Relaxed point defects in CuMg2AlTe4 (I-4)

Each is one defect in a periodic cell, named by the atoms that it adds and removes. Nearby atoms may have rearranged, and its site needn't be the most stable one. Unless it was free, the lattice is the bulk crystal's, which may come from another functional.

One Te vacancy (Al6Cu6Mg12Te23, charge +2), relaxed in r2SCAN+rVV10:
47
Lattice="3.126 -9.3781 -6.1564 3.126 9.3781 -6.1564 9.3781 -3.126 6.1564" pbc="T T T"
Al 6.206 -3.145 -9.285
Mg 9.762 -0.442 -8.843
Al 5.841 3.51 -8.83
Te 4.608 -4.519 -7.692
Te 7.717 -1.75 -7.646
Te 4.624 1.628 -7.646
Mg 6.625 -5.909 -6.54
Cu 3.145 -3.051 -6.159
Cu 9.328 -3.135 -6.167
Cu 3.131 3.139 -6.164
Mg 6.285 0.029 -6.088
Mg 12.48 -0.005 -6.113
Cu 9.392 3.095 -6.116
Mg 6.257 6.238 -6.069
Te 10.746 -1.568 -4.669
Te 7.964 -4.658 -4.558
Te 14.22 -4.623 -4.632
Te 4.537 -1.542 -4.649
Te 7.994 1.579 -4.62
Te 4.535 4.649 -4.618
Al 9.413 -6.288 -3.092
Mg 6.217 -3.067 -3.074
Mg 12.411 -3.138 -3.127
Al 3.118 0.031 -3.115
Al 9.39 0.003 -3.057
Mg 6.292 3.107 -3.074
Te 10.923 -11.047 -1.544
Te 7.799 -7.651 -1.512
Te 4.726 -4.854 -1.473
Te 10.939 -4.85 -1.515
Te 1.639 -1.464 -1.538
Te 7.817 -1.415 -1.516
Te 4.735 1.363 -1.518
Te 10.972 1.426 -1.514
Te 7.792 4.864 -1.517
Cu 12.19 5.855 -0.433
Mg 9.385 -3.121 -0.014
Cu 6.331 0.02 -0.004
Mg 9.402 3.167 -0.024
Te 11.117 -7.778 1.468
Te 7.681 -4.704 1.485
Te 4.919 -1.566 1.46
Te 11.093 -1.541 1.49
Te 7.698 1.58 1.481
Mg 9.371 -0.013 3.022
Mg 9.355 -6.227 3.067
Al 6.274 -3.164 3.056

One Te vacancy (Al6Cu6Mg12Te23, charge -2), loosely relaxed in r2SCAN+rVV10:
47
Lattice="3.126 -9.3781 -6.1564 3.126 9.3781 -6.1564 9.3781 -3.126 6.1564" pbc="T T T"
Al 6.275 -3.092 -9.178
Al 6.607 2.728 -9.058
Te 7.876 -1.566 -7.774
Te 4.729 -4.613 -7.654
Te 4.563 1.749 -7.527
Mg 5.681 -6.963 -6.159
Cu 9.238 -3.157 -6.159
Mg 6.222 0.002 -6.177
Cu 3.851 -8.948 -5.965
Te 7.747 -4.881 -4.813
Te 14.467 -4.467 -4.655
Te 4.535 -1.657 -4.707
Te 7.996 1.581 -4.661
Te 10.757 -1.617 -4.647
Te 4.553 4.738 -4.63
Mg 5.258 -8.744 -3.564
Al 9.265 -6.27 -3.154
Mg 6.248 -3.231 -3.115
Al 3.19 -0.061 -3.117
Al 9.376 -0.005 -3.072
Mg 6.276 3.15 -3.085
Mg 12.556 -3.108 -3.044
Te 7.662 -7.729 -1.673
Te 10.936 -4.914 -1.575
Te 1.61 -1.444 -1.552
Te 4.725 1.398 -1.567
Te 7.8 -1.46 -1.54
Te 10.947 1.468 -1.52
Te 7.825 4.891 -1.506
Te 11.078 -11.099 -1.402
Te 4.705 -4.73 -1.378
Mg 9.334 -9.346 -0.067
Cu 12.436 -6.399 -0.008
Cu 6.343 -6.208 -0.025
Mg 9.401 -3.172 -0.028
Cu 6.253 -0.03 0.008
Mg 9.505 3.292 0.038
Mg 3.233 -2.979 0.118
Cu 12.395 0.068 0.106
Te 7.718 1.627 1.444
Te 11.242 -8.084 1.563
Te 7.746 -4.719 1.577
Te 11.049 -1.583 1.56
Te 4.836 -1.383 1.694
Mg 9.565 -6.379 3.009
Al 6.321 -3.042 3.101
Mg 9.335 0.039 3.085

One Te vacancy (Al6Cu6Mg12Te23, charge -1, atomic moments summing to 0.4 μB), loosely relaxed in r2SCAN+rVV10:
47
Lattice="3.126 -9.3781 -6.1564 3.126 9.3781 -6.1564 9.3781 -3.126 6.1564" pbc="T T T"
Al 6.476 2.766 -9.347
Al 6.292 -3.117 -9.185
Te 7.871 -1.595 -7.749
Te 4.716 -4.602 -7.643
Te 4.655 1.699 -7.648
Cu 9.257 -3.156 -6.159
Mg 5.782 -6.794 -6.067
Mg 6.227 -0.017 -6.144
Cu 3.135 3.152 -6.127
Cu 3.795 -8.876 -5.742
Te 7.758 -4.858 -4.803
Te 4.506 -1.638 -4.675
Te 14.455 -4.501 -4.64
Te 10.745 -1.618 -4.641
Te 7.979 1.586 -4.642
Te 4.58 4.707 -4.628
Mg 5.623 -8.997 -3.548
Al 9.271 -6.274 -3.163
Mg 6.24 -3.214 -3.11
Mg 12.522 -3.15 -3.067
Al 3.173 -0.026 -3.085
Al 9.375 -0.001 -3.067
Mg 6.284 3.15 -3.043
Te 7.632 -7.724 -1.691
Te 10.899 -4.905 -1.569
Te 4.655 -4.853 -1.526
Te 7.785 -1.449 -1.536
Te 4.7 1.422 -1.517
Te 10.969 1.441 -1.509
Te 7.843 4.886 -1.472
Te 11.081 -11.067 -1.376
Te 1.595 -1.334 -1.43
Mg 9.282 -9.352 -0.075
Cu 12.434 -6.356 -0.027
Cu 6.282 -6.215 -0.039
Mg 3.229 -3.074 0.04
Mg 9.387 -3.15 -0.015
Cu 6.246 -0.022 0.009
Mg 9.513 3.251 0.045
Te 11.138 -7.974 1.525
Te 11.098 -1.566 1.516
Te 7.712 1.609 1.456
Te 7.694 -4.695 1.563
Te 4.812 -1.434 1.637
Mg 9.506 -6.269 3.093
Al 6.314 -3.042 3.145
Mg 9.365 0.026 3.067

One Mg vacancy (Al6Cu6Mg11Te24, charge -2), relaxed in r2SCAN+rVV10:
47
Lattice="3.126 -9.3781 -6.1564 3.126 9.3781 -6.1564 9.3781 -3.126 6.1564" pbc="T T T"
Cu 6.248 -0.003 -12.29
Al 6.351 -3.098 -9.18
Al 6.186 3.095 -9.174
Mg 9.278 -0.069 -9.145
Te 4.679 -4.528 -7.674
Te 4.843 1.62 -7.552
Te 7.685 -1.623 -7.542
Mg 6.25 -6.253 -6.16
Cu 9.347 -3.069 -6.229
Cu 3.184 3.064 -6.236
Mg 6.255 6.222 -6.16
Cu 3.185 -3.061 -6.089
Mg 12.485 0.011 -6.132
Cu 9.311 3.078 -6.099
Te 4.636 -1.41 -4.769
Te 7.878 1.409 -4.779
Te 7.97 -4.658 -4.655
Te 4.538 -7.812 -4.625
Te 14.225 -4.694 -4.612
Te 10.814 -1.599 -4.617
Te 4.539 4.653 -4.645
Mg 6.168 -3.039 -3.176
Mg 6.33 3.026 -3.19
Al 9.365 -6.234 -3.076
Al 3.171 -0.072 -3.136
Al 9.342 0.06 -3.148
Mg 12.503 3.116 -3.076
Al 9.365 6.247 -3.083
Mg 12.602 -3.04 -2.993
Te 10.943 -11.086 -1.511
Te 7.79 -7.662 -1.516
Te 4.724 -4.817 -1.546
Te 10.967 -4.834 -1.517
Te 1.553 -1.415 -1.513
Te 7.804 -1.413 -1.543
Te 4.691 1.422 -1.537
Te 10.953 1.4 -1.515
Te 7.784 4.818 -1.542
Mg 9.377 -3.116 -0.018
Cu 6.247 0.001 -0.019
Mg 9.398 3.143 -0.009
Te 11.108 -7.792 1.509
Te 7.654 -4.702 1.504
Te 11.094 -1.555 1.511
Te 4.815 -1.535 1.53
Te 7.664 1.564 1.508
Mg 9.395 0.004 3.074

One Mg vacancy (Al6Cu6Mg11Te24, charge -1, atomic moments summing to 0.7 μB), relaxed in r2SCAN+rVV10:
47
Lattice="3.126 -9.3781 -6.1564 3.126 9.3781 -6.1564 9.3781 -3.126 6.1564" pbc="T T T"
Cu 6.253 -0.001 -12.302
Al 6.33 -3.108 -9.187
Mg 9.297 -0.046 -9.165
Al 6.227 3.111 -9.189
Te 4.677 -4.526 -7.673
Te 7.7 -1.62 -7.558
Te 4.806 1.65 -7.578
Mg 6.255 -6.252 -6.162
Cu 9.349 -3.072 -6.215
Cu 3.166 3.067 -6.201
Mg 6.261 6.234 -6.159
Cu 3.187 -3.058 -6.084
Mg 12.495 0.013 -6.131
Cu 9.303 3.079 -6.106
Te 4.64 -1.402 -4.785
Te 7.887 1.4 -4.787
Te 7.968 -4.66 -4.65
Te 4.538 -7.814 -4.634
Te 14.238 -4.693 -4.623
Te 10.814 -1.6 -4.619
Te 4.552 4.656 -4.64
Mg 6.178 -3.029 -3.182
Mg 6.335 3.013 -3.187
Al 9.363 -6.246 -3.075
Al 3.179 -0.072 -3.127
Al 9.336 0.043 -3.137
Al 9.365 6.26 -3.078
Mg 12.586 -3.087 -3.007
Te 10.946 -11.085 -1.507
Te 7.788 -7.662 -1.51
Te 4.736 -4.805 -1.547
Te 10.958 -4.848 -1.508
Te 1.559 -1.412 -1.514
Te 7.799 -1.415 -1.537
Te 4.695 1.421 -1.538
Te 10.964 1.391 -1.518
Te 7.773 4.826 -1.541
Mg 9.362 -3.125 -0.006
Cu 6.24 -0.002 -0.022
Mg 9.39 3.138 0.008
Te 11.112 -7.783 1.519
Te 7.635 -4.71 1.513
Te 11.087 -1.565 1.52
Te 4.82 -1.533 1.529
Te 7.655 1.556 1.506
Mg 9.38 -6.247 3.081
Mg 9.385 0.007 3.078

One Al vacancy (Al5Cu6Mg12Te24, charge -3), relaxed in r2SCAN+rVV10:
47
Lattice="3.126 -9.3781 -6.1564 3.126 9.3781 -6.1564 9.3781 -3.126 6.1564" pbc="T T T"
Al 6.26 -3.134 -9.235
Te 7.818 -1.688 -7.676
Te 4.724 1.778 -7.726
Te 4.693 -4.522 -7.635
Cu 9.369 -3.111 -6.16
Mg 6.124 0.057 -6.229
Cu 3.137 3.017 -6.179
Mg 6.18 -6.37 -6.086
Te 7.939 -4.675 -4.667
Te 10.807 -1.557 -4.661
Te 7.981 1.561 -4.69
Te 4.53 4.691 -4.683
Te 4.475 -7.768 -4.582
Te 14.221 -4.669 -4.638
Te 4.549 -1.6 -4.637
Mg 6.166 -9.31 -3.197
Mg 6.257 3.124 -3.155
Al 9.336 -6.235 -3.08
Al 3.133 -0.048 -3.073
Al 9.384 0.008 -3.096
Mg 6.173 -3.214 -2.969
Mg 12.574 -3.027 -2.993
Te 4.639 -4.92 -1.588
Te 10.939 -4.805 -1.563
Te 7.771 -7.661 -1.54
Te 1.573 -1.461 -1.514
Te 7.818 -1.423 -1.524
Te 4.718 1.427 -1.545
Te 10.956 1.414 -1.515
Te 7.797 4.83 -1.529
Te 10.93 -11.098 -1.439
Mg 3.255 -3.202 -0.087
Cu 12.388 -6.26 0.031
Cu 6.236 -6.135 -0.033
Mg 9.382 -3.138 0.014
Cu 0.119 0.015 0.032
Cu 6.256 -0.003 -0.004
Mg 9.399 3.128 0.003
Mg 9.418 -9.229 0.061
Te 4.841 -1.552 1.531
Te 7.674 1.554 1.534
Te 11.157 -7.869 1.562
Te 7.69 -4.696 1.567
Te 11.059 -1.557 1.575
Mg 9.487 -6.333 2.978
Al 6.275 -3.099 3.093
Mg 9.364 -0.004 3.167

One Al vacancy (Al5Cu6Mg12Te24, charge -2, atomic moments summing to 0.7 μB), relaxed in r2SCAN+rVV10:
47
Lattice="3.126 -9.3781 -6.1564 3.126 9.3781 -6.1564 9.3781 -3.126 6.1564" pbc="T T T"
Al 6.273 -3.13 -9.25
Te 4.736 1.798 -7.766
Te 4.697 -4.514 -7.655
Te 7.805 -1.685 -7.666
Cu 9.365 -3.111 -6.167
Mg 6.116 0.075 -6.23
Cu 3.147 3.003 -6.191
Mg 6.19 -6.329 -6.096
Te 7.95 -4.668 -4.656
Te 10.799 -1.574 -4.654
Te 7.974 1.565 -4.69
Te 4.533 4.679 -4.689
Te 4.451 -7.765 -4.617
Te 14.216 -4.67 -4.636
Te 4.548 -1.584 -4.632
Mg 6.149 -9.303 -3.154
Al 9.344 -6.241 -3.08
Al 3.135 -0.031 -3.065
Al 9.38 0.006 -3.099
Mg 6.249 3.121 -3.14
Mg 6.192 -3.194 -2.979
Mg 12.571 -3.039 -2.986
Te 4.641 -4.916 -1.621
Te 10.938 -11.11 -1.465
Te 7.77 -7.653 -1.52
Te 10.939 -4.821 -1.537
Te 1.589 -1.461 -1.494
Te 7.818 -1.416 -1.519
Te 4.712 1.426 -1.524
Te 10.959 1.4 -1.51
Te 7.791 4.828 -1.526
Mg 3.273 -3.212 -0.057
Cu 12.42 -6.258 0.027
Cu 6.223 -6.136 -0.039
Mg 9.38 -3.13 0.023
Cu 0.103 0.002 0.023
Cu 6.255 -0.007 -0.002
Mg 9.393 3.127 0.002
Mg 9.413 -9.288 0.055
Te 11.175 -7.86 1.532
Te 4.833 -1.531 1.544
Te 7.669 1.553 1.531
Te 7.686 -4.71 1.558
Te 11.068 -1.556 1.569
Mg 9.483 -6.338 3.029
Al 6.259 -3.111 3.09
Mg 9.366 0.001 3.148

One interstitial Te atom (Al6Cu6Mg12Te25, charge -2), loosely relaxed in r2SCAN+rVV10:
49
Lattice="3.126 -9.3781 -6.1564 3.126 9.3781 -6.1564 9.3781 -3.126 6.1564" pbc="T T T"
Al 6.317 -3.221 -9.378
Al 6.175 3.132 -9.238
Te 7.76 -1.69 -7.752
Te 4.695 -4.471 -7.608
Te 4.449 1.971 -7.607
Mg 5.851 -0.124 -6.473
Mg 6.313 -6.276 -6.29
Cu 9.283 -3.07 -6.249
Cu 9.285 3.075 -6.158
Mg 6.098 6.003 -5.879
Cu 3.721 3.027 -5.429
Te 7.692 1.336 -5.065
Te 10.776 -1.567 -4.807
Te 4.566 -7.719 -4.663
Te 7.96 -4.689 -4.707
Te 4.46 -1.677 -4.609
Te 14.18 -4.084 -4.221
Te 5.287 4.299 -3.887
Al 9.036 -0.208 -3.507
Mg 6.228 -9.365 -3.119
Al 9.328 -6.283 -3.116
Mg 6.162 -3.28 -3.122
Mg 12.206 -2.874 -2.889
Al 3.07 -0.205 -2.911
Mg 12.215 3.009 -2.889
Mg 7.217 2.685 -2.659
Te 9.965 1.593 -2.008
Te 11.187 -10.879 -1.761
Te 7.73 -1.578 -1.621
Te 7.779 -7.674 -1.52
Te 4.597 -4.851 -1.485
Te 10.871 -4.883 -1.496
Te 4.742 1.275 -1.518
Te 1.431 -1.576 -1.326
Te 8.026 5.046 -1.315
Mg 9.474 -9.43 -0.141
Cu 12.409 -12.367 -0.001
Mg 9.33 -3.157 0.021
Cu 6.272 -0.119 -0.016
Cu 12.38 -6.321 0.063
Mg 9.493 3.565 0.452
Te 11.751 2.061 0.668
Te 7.613 1.643 1.402
Te 7.6 -4.717 1.507
Te 11.218 -1.761 1.539
Te 4.821 -1.59 1.512
Te 10.915 -7.801 1.592
Mg 9.792 0.378 2.626
Al 6.347 -3.021 3.111

One interstitial Te atom (Al6Cu6Mg12Te25, charge -1, atomic moments summing to 0.6 μB), loosely relaxed in r2SCAN+rVV10:
49
Lattice="3.126 -9.3781 -6.1564 3.126 9.3781 -6.1564 9.3781 -3.126 6.1564" pbc="T T T"
Al 6.255 -3.182 -9.489
Al 6.198 3.155 -9.229
Te 7.74 -1.712 -7.808
Te 4.687 -4.487 -7.724
Te 4.516 1.862 -7.654
Mg 5.958 -0.134 -6.425
Mg 6.288 -6.229 -6.276
Cu 9.237 -3.072 -6.253
Cu 9.308 3.13 -6.159
Mg 5.997 6.089 -5.947
Cu 3.783 2.935 -5.468
Te 7.769 1.365 -5.016
Te 10.739 -1.594 -4.766
Te 4.546 -7.711 -4.664
Te 7.937 -4.673 -4.675
Te 4.482 -1.642 -4.632
Te 14.12 -4.249 -4.37
Te 5.226 4.345 -3.911
Al 9.061 -0.213 -3.407
Mg 6.217 -9.356 -3.119
Al 9.34 -6.267 -3.113
Mg 6.148 -3.243 -3.079
Al 9.356 6.276 -3.052
Al 3.155 -0.052 -2.999
Mg 12.243 -2.953 -2.927
Mg 12.357 3.13 -2.888
Mg 7.108 2.613 -2.627
Te 10.035 1.731 -2.06
Te 10.976 -11.013 -1.572
Te 7.725 -1.537 -1.563
Te 7.758 -7.644 -1.536
Te 10.874 -4.876 -1.48
Te 4.785 1.334 -1.463
Te 4.569 -4.819 -1.444
Te 1.542 -1.384 -1.425
Te 7.912 4.958 -1.309
Cu 12.458 -12.409 0.035
Mg 9.367 -9.35 -0.038
Cu 12.44 -6.316 0.012
Mg 9.358 -3.123 0.033
Cu 6.272 -0.104 0.057
Te 12.186 2.095 0.335
Mg 9.522 3.324 0.306
Te 7.622 -4.682 1.513
Te 4.776 -1.605 1.515
Te 7.676 1.573 1.486
Te 10.964 -7.769 1.589
Te 11.165 -1.611 1.554
Mg 9.442 0.045 3.028

One interstitial Al atom (Al7Cu6Mg12Te24, charge +3), relaxed in r2SCAN+rVV10:
49
Lattice="3.126 -9.3781 -6.1564 3.126 9.3781 -6.1564 9.3781 -3.126 6.1564" pbc="T T T"
Al 6.485 -3.174 -9.244
Mg 9.395 -0.049 -9.184
Te 4.825 -4.661 -7.703
Te 4.716 1.792 -7.668
Te 7.831 -1.711 -7.61
Cu 9.384 -3.152 -6.176
Mg 6.23 0.034 -6.155
Cu 3.14 3.162 -6.183
Mg 6.33 -6.532 -5.957
Te 7.935 -4.683 -4.709
Te 4.51 -1.602 -4.738
Te 10.743 -1.55 -4.712
Te 7.964 1.586 -4.681
Te 4.609 4.685 -4.734
Te 4.47 -7.937 -4.554
Te 14.114 -4.79 -4.501
Al 3.14 -6.185 -3.101
Al 9.195 -6.241 -3.081
Mg 6.231 -3.103 -3.131
Mg 12.482 -2.856 -3.084
Al 3.138 -0.077 -3.089
Al 9.385 0.039 -3.132
Mg 6.252 3.105 -3.135
Al 9.366 6.178 -3.091
Al 12.528 -6.282 -2.951
Te 4.735 -4.809 -1.557
Te 10.863 -4.736 -1.576
Te 7.866 -1.438 -1.58
Te 4.718 1.392 -1.554
Te 11.011 1.396 -1.581
Te 7.771 -7.667 -1.485
Te 1.558 -1.474 -1.524
Te 7.746 4.817 -1.539
Te 10.863 -11.186 -1.436
Cu 12.535 -6.25 -0.263
Cu 6.194 -0.165 -0.162
Mg 9.379 3.087 -0.224
Cu 0.112 0.067 -0.125
Mg 9.371 -9.355 0.012
Cu 6.212 -6.232 -0.03
Mg 3.236 -3.081 -0.017
Mg 9.262 -2.982 0.198
Te 11.168 -7.782 1.388
Te 7.654 -4.749 1.502
Te 11.189 -1.552 1.501
Te 4.907 -1.513 1.557
Te 7.792 1.582 1.673
Mg 9.437 -6.283 2.998
Mg 9.424 -0.306 3.176

Te in place of one Cu atom (Al6Cu5Mg12Te25, charge +1), loosely relaxed in r2SCAN+rVV10:
48
Lattice="3.126 -9.3781 -6.1564 3.126 9.3781 -6.1564 9.3781 -3.126 6.1564" pbc="T T T"
Al 6.349 -3.274 -9.145
Mg 9.514 -0.145 -9.143
Te 7.839 -1.747 -7.652
Te 4.723 1.732 -7.654
Te 4.701 -4.619 -7.608
Mg 6.368 -6.318 -6.237
Cu 3.142 -3.121 -6.179
Mg 6.296 0.014 -6.165
Cu 3.138 3.139 -6.175
Cu 9.367 -3.174 -6.137
Mg 12.452 0.048 -6.07
Te 14.877 -2.655 -5.561
Te 4.624 -1.617 -4.72
Te 10.764 -1.601 -4.652
Te 8.006 1.579 -4.668
Te 4.567 4.681 -4.689
Te 7.987 -4.742 -4.642
Te 4.729 -7.706 -4.409
Te 13.861 -5.058 -4.303
Al 3.21 -0.074 -3.16
Al 9.3 6.182 -3.216
Al 9.413 -6.283 -3.066
Mg 6.296 -3.138 -3.102
Al 9.388 -0.001 -3.098
Mg 6.285 3.125 -3.141
Al 3.131 -6.142 -2.98
Mg 12.425 -3.044 -2.97
Te 10.716 -10.793 -1.846
Te 1.58 -1.331 -1.612
Te 4.766 1.381 -1.6
Te 11.018 1.405 -1.58
Te 7.788 -7.645 -1.507
Te 4.727 -4.759 -1.462
Te 10.91 -4.849 -1.458
Te 7.826 -1.411 -1.536
Te 7.8 4.855 -1.537
Mg 9.303 3.002 -0.171
Mg 3.047 -3.054 -0.104
Cu 6.253 -6.228 -0.014
Mg 9.35 -3.115 0.008
Cu 6.268 -0.008 -0.043
Te 4.815 -1.569 1.409
Te 11.175 -1.608 1.441
Te 11.143 -7.807 1.492
Te 7.683 -4.729 1.501
Te 7.665 1.515 1.489
Mg 9.561 0.047 2.915
Mg 9.465 -6.218 3.055

Cu in place of one Te atom (Al6Cu7Mg12Te23, charge +3), relaxed in r2SCAN+rVV10:
48
Lattice="3.126 -9.3781 -6.1564 3.126 9.3781 -6.1564 9.3781 -3.126 6.1564" pbc="T T T"
Al 6.222 -3.186 -9.323
Mg 9.816 -0.401 -8.866
Al 5.912 3.54 -8.893
Cu 5.819 -0.381 -8.743
Te 4.625 -4.512 -7.725
Te 7.734 -1.731 -7.664
Te 4.631 1.648 -7.693
Mg 6.592 -5.942 -6.524
Cu 3.189 -3.013 -6.215
Cu 9.416 -3.157 -6.091
Mg 6.303 0.075 -5.983
Te 14.231 -4.633 -4.702
Te 4.55 -1.536 -4.655
Te 10.76 -1.475 -4.714
Te 4.579 4.665 -4.67
Te 7.953 -4.636 -4.585
Te 8.031 1.648 -4.615
Mg 12.335 -3.128 -3.202
Al 9.423 -6.255 -3.125
Mg 6.241 -3.038 -3.073
Al 3.147 0.049 -3.117
Al 9.398 0.045 -3.06
Mg 6.289 3.137 -3.074
Te 10.951 -11.011 -1.556
Te 7.797 4.923 -1.553
Te 7.818 -7.606 -1.536
Te 4.764 -4.846 -1.489
Te 10.952 -4.83 -1.544
Te 1.666 -1.433 -1.539
Te 7.841 -1.382 -1.528
Te 4.758 1.384 -1.528
Te 11.021 1.459 -1.547
Cu 12.244 5.928 -0.44
Mg 9.332 3.131 -0.118
Mg 9.397 -9.317 0
Cu 6.311 -6.244 0.029
Mg 3.176 -3.11 0.05
Mg 9.395 -3.107 -0.046
Cu 6.348 0.04 -0.018
Cu 12.439 0.056 0.048
Te 11.17 -7.743 1.426
Te 4.948 -1.543 1.44
Te 7.719 -4.681 1.481
Te 11.099 -1.557 1.48
Te 7.707 1.596 1.47
Mg 9.417 -6.191 3.04
Al 6.316 -3.125 3.032
Mg 9.39 0 2.986

Cu in place of one Te atom (Al6Cu7Mg12Te23, charge -1), loosely relaxed in r2SCAN+rVV10:
48
Lattice="3.126 -9.3781 -6.1564 3.126 9.3781 -6.1564 9.3781 -3.126 6.1564" pbc="T T T"
Al 6.281 -3.031 -9.206
Al 6.532 2.833 -8.91
Te 4.723 -4.56 -7.71
Te 7.884 -1.636 -7.657
Te 4.598 1.742 -7.451
Mg 5.687 -6.921 -6.336
Cu 9.254 -3.214 -6.075
Mg 6.248 -0.022 -6.108
Mg 12.495 -0.048 -6.118
Te 7.742 -4.932 -4.796
Te 14.51 -4.384 -4.676
Te 4.549 -1.695 -4.717
Cu 4.057 -7.84 -4.571
Te 10.755 -1.647 -4.583
Te 8 1.571 -4.62
Te 4.548 4.751 -4.614
Al 9.326 -6.245 -3.159
Al 3.205 -0.068 -3.181
Mg 5.868 -8.955 -3.142
Mg 6.271 -3.248 -3.131
Mg 6.275 3.165 -3.078
Mg 12.602 -3.105 -3.019
Al 9.372 -0.016 -3.028
Te 1.614 -1.516 -1.69
Te 10.96 -4.894 -1.557
Te 4.727 1.375 -1.609
Te 10.976 -11.05 -1.549
Te 7.813 -7.666 -1.513
Te 7.775 -1.471 -1.523
Te 10.954 1.463 -1.506
Te 7.81 4.895 -1.496
Te 4.738 -4.752 -1.344
Cu 0.596 0.427 -0.399
Cu 12.438 -6.406 -0.018
Mg 9.392 -3.168 -0.029
Cu 6.257 0.005 -0.009
Mg 9.545 3.338 0.037
Cu 6.329 -6.227 0.051
Mg 3.149 -3.002 0.078
Cu 12.406 0.084 0.124
Te 7.725 1.657 1.405
Te 11.052 -1.583 1.539
Te 11.274 -8.098 1.574
Te 7.69 -4.661 1.581
Te 4.743 -1.34 1.613
Mg 9.471 -6.411 2.933
Mg 9.349 0.078 3.028
Al 6.206 -3.021 3.065

Cu in place of one Te atom (Al6Cu7Mg12Te23, charge -3), loosely relaxed in r2SCAN+rVV10:
48
Lattice="3.126 -9.3781 -6.1564 3.126 9.3781 -6.1564 9.3781 -3.126 6.1564" pbc="T T T"
Al 6.233 2.749 -9.314
Al 6.263 -3.017 -9.072
Te 7.975 -1.658 -7.587
Te 4.799 -4.652 -7.533
Te 4.542 1.819 -7.38
Mg 6.289 0.03 -6.2
Mg 12.54 -0.043 -6.108
Cu 9.282 -3.249 -6.004
Mg 5.536 -7.191 -5.933
Te 7.799 -4.949 -4.705
Te 4.616 -1.62 -4.698
Te 7.975 1.591 -4.581
Cu 3.867 -8.318 -4.471
Te 14.639 -4.219 -4.549
Te 10.779 -1.609 -4.549
Te 4.549 4.766 -4.526
Mg 5.967 -9.042 -3.327
Al 9.345 -6.275 -3.075
Mg 6.25 -3.281 -3.098
Al 3.218 -0.059 -3.118
Mg 12.642 -3.017 -2.969
Al 9.376 0.012 -3.001
Mg 6.225 3.128 -2.99
Te 1.593 -1.548 -1.71
Te 10.864 -11.133 -1.591
Te 4.607 -4.916 -1.554
Te 11 -4.848 -1.551
Te 7.823 -7.745 -1.505
Te 7.795 -1.472 -1.507
Te 4.663 1.395 -1.48
Te 7.82 4.847 -1.455
Te 10.918 1.507 -1.418
Cu 0.521 0.413 -0.528
Cu 6.232 -6.273 -0.07
Cu 12.507 -6.338 -0.016
Mg 9.412 -3.169 0.007
Mg 3.139 -3.143 -0.028
Cu 6.309 0.03 0.02
Cu 12.368 0.119 0.237
Mg 9.607 3.439 0.179
Te 11.055 -7.818 1.543
Te 7.592 -4.685 1.469
Te 4.757 -1.479 1.477
Te 7.8 1.642 1.51
Te 11.02 -1.583 1.624
Mg 9.297 -6.3 2.952
Al 6.134 -3.066 2.989
Mg 9.383 0.041 3.231

Cu in place of one Te atom (Al6Cu7Mg12Te23, charge +2, atomic moments summing to 0.5 μB), loosely relaxed in r2SCAN+rVV10:
48
Lattice="3.126 -9.3781 -6.1564 3.126 9.3781 -6.1564 9.3781 -3.126 6.1564" pbc="T T T"
Al 6.257 -3.127 -9.252
Al 6.341 2.855 -9.189
Cu 6.447 0.369 -9.09
Te 4.63 -4.5 -7.714
Te 7.746 -1.606 -7.682
Te 4.581 1.693 -7.537
Mg 6.588 -5.954 -6.526
Cu 9.378 -3.06 -6.128
Mg 6.193 0.025 -5.981
Te 8.022 1.594 -4.655
Te 7.965 -4.609 -4.615
Te 4.509 -1.639 -4.606
Te 10.787 -1.527 -4.631
Te 4.574 4.695 -4.613
Te 14.304 -4.479 -4.539
Mg 6.193 -9.3 -3.115
Al 9.416 -6.253 -3.126
Al 3.135 0.002 -3.105
Mg 6.329 3.118 -3.082
Mg 6.22 -3.13 -3.006
Mg 12.372 -3.093 -2.986
Al 9.378 0.029 -3.047
Te 10.951 -11.026 -1.592
Te 7.799 -7.638 -1.586
Te 4.703 -4.942 -1.532
Te 10.937 -4.906 -1.466
Te 1.615 -1.47 -1.549
Te 7.817 -1.406 -1.501
Te 4.756 1.368 -1.54
Te 10.981 1.489 -1.531
Te 7.776 4.933 -1.525
Cu 12.251 5.958 -0.389
Mg 9.356 -9.369 -0.041
Cu 6.311 -6.227 -0.012
Mg 3.182 -3.17 -0.017
Mg 9.347 -3.16 -0.017
Cu 6.315 0.007 0.027
Mg 9.436 3.277 -0.049
Cu 12.466 -6.312 0.064
Cu 12.396 0.125 0.096
Te 7.733 1.639 1.431
Te 11.224 -8.03 1.512
Te 7.681 -4.712 1.54
Te 11.099 -1.588 1.472
Te 4.808 -1.489 1.485
Mg 9.493 -6.323 2.982
Al 6.239 -3.089 3.031
Mg 9.391 0.023 2.97

Cu in place of one Te atom (Al6Cu7Mg12Te23, charge -2, atomic moments summing to 0.4 μB), loosely relaxed in r2SCAN+rVV10:
48
Lattice="3.126 -9.3781 -6.1564 3.126 9.3781 -6.1564 9.3781 -3.126 6.1564" pbc="T T T"
Al 6.286 -3.02 -9.148
Al 6.377 2.809 -9.118
Te 7.945 -1.599 -7.682
Te 4.793 -4.596 -7.621
Te 4.555 1.781 -7.433
Mg 6.276 0.014 -6.178
Mg 5.705 -7.059 -6.094
Cu 9.257 -3.19 -6.083
Mg 12.523 -0.018 -6.115
Te 7.785 -4.923 -4.773
Te 4.594 -1.649 -4.727
Te 14.549 -4.356 -4.64
Te 10.771 -1.618 -4.592
Te 7.993 1.589 -4.619
Te 4.538 4.757 -4.587
Cu 3.984 -8.056 -4.548
Mg 6.002 -8.926 -3.299
Al 3.223 -0.057 -3.164
Al 9.347 -6.246 -3.133
Mg 6.257 -3.266 -3.129
Mg 6.256 3.155 -3.052
Mg 12.627 -3.061 -3.024
Al 9.373 -0.004 -3.035
Te 1.618 -1.531 -1.717
Te 11 -4.864 -1.576
Te 4.725 1.377 -1.562
Te 10.93 -11.092 -1.543
Te 7.84 -7.667 -1.502
Te 4.665 -4.826 -1.453
Te 7.794 -1.483 -1.534
Te 10.921 1.485 -1.478
Te 7.812 4.878 -1.483
Cu 0.596 0.434 -0.492
Cu 12.483 -6.366 -0.033
Cu 6.284 -6.223 -0.01
Mg 9.42 -3.168 -0.027
Mg 3.146 -3.06 0.026
Cu 6.3 0 -0.001
Mg 9.544 3.359 0.102
Cu 12.371 0.102 0.163
Te 7.653 -4.656 1.52
Te 4.766 -1.414 1.546
Te 7.761 1.627 1.466
Te 11.156 -7.927 1.564
Te 11.034 -1.577 1.582
Mg 9.374 -6.345 2.938
Al 6.187 -3.037 3.034
Mg 9.379 0.06 3.155
